Relaxed structures: Cr(110) on ZrC(110) (rock salt structure)

The metal film is strained to fit the substrate, and the learned potential PET-MAD placed it. DFT then relaxed the substrate's upper half and the film's two nearest planes, with the rest of the film rigid.

The substrate's slab alone (15 C and 15 Zr atoms), relaxed in r2SCAN+rVV10:
30
Lattice="3.3255 4.703 0 -6.651 4.703 0 0 0 25.6365" pbc="T T F"
Zr -1.66 2.353 5.546
C -4.989 4.703 5.5
C -1.664 4.703 5.5
C 1.662 4.703 5.5
Zr -4.986 7.056 5.546
Zr -1.66 7.056 5.546
C -3.324 2.353 7.003
C 0.001 2.353 7.003
C -3.324 7.056 7.003
Zr 0.001 0.001 7.051
Zr -3.324 4.704 7.051
Zr 0.001 4.704 7.051
Zr -1.663 2.352 8.739
Zr 1.663 2.351 8.739
C -4.988 4.703 8.739
C -1.663 4.703 8.739
C 1.663 4.703 8.739
Zr -1.663 7.054 8.739
Zr 0.001 0.001 10.425
Zr -3.325 4.704 10.425
Zr 0.001 4.704 10.425
C -3.324 2.353 10.473
C 0.002 2.353 10.473
C -3.324 7.056 10.473
Zr -1.66 2.352 11.93
Zr -4.985 7.055 11.93
Zr -1.66 7.055 11.93
C -4.989 4.704 11.975
C -1.664 4.704 11.975
C 1.662 4.704 11.975

The strained film alone (32 Cr atoms), relaxed in r2SCAN+rVV10:
32
Lattice="3.3255 4.703 0 -6.651 4.703 0 0 0 25.6365" pbc="T T F"
Cr -1.172 1.581 14.079
Cr -4.498 3.933 14.079
Cr -2.003 3.933 14.079
Cr 0.491 3.933 14.079
Cr -5.329 6.284 14.079
Cr -2.835 6.284 14.079
Cr -0.341 6.284 14.079
Cr -3.666 8.636 14.079
Cr -2.835 2.757 16.178
Cr -0.34 2.757 16.178
Cr -6.16 5.108 16.178
Cr -3.666 5.108 16.178
Cr -1.172 5.108 16.178
Cr 1.322 5.108 16.178
Cr -4.497 7.46 16.178
Cr -2.003 7.46 16.178
Cr -1.172 1.581 18.28
Cr -4.497 3.932 18.28
Cr -2.003 3.932 18.28
Cr 0.491 3.932 18.28
Cr -5.329 6.284 18.28
Cr -2.835 6.284 18.28
Cr -0.34 6.284 18.28
Cr -3.666 8.635 18.28
Cr -2.835 2.757 20.363
Cr -0.34 2.756 20.363
Cr -6.16 5.108 20.363
Cr -3.666 5.108 20.363
Cr -1.172 5.108 20.363
Cr 1.322 5.108 20.363
Cr -4.497 7.46 20.363
Cr -2.003 7.459 20.363
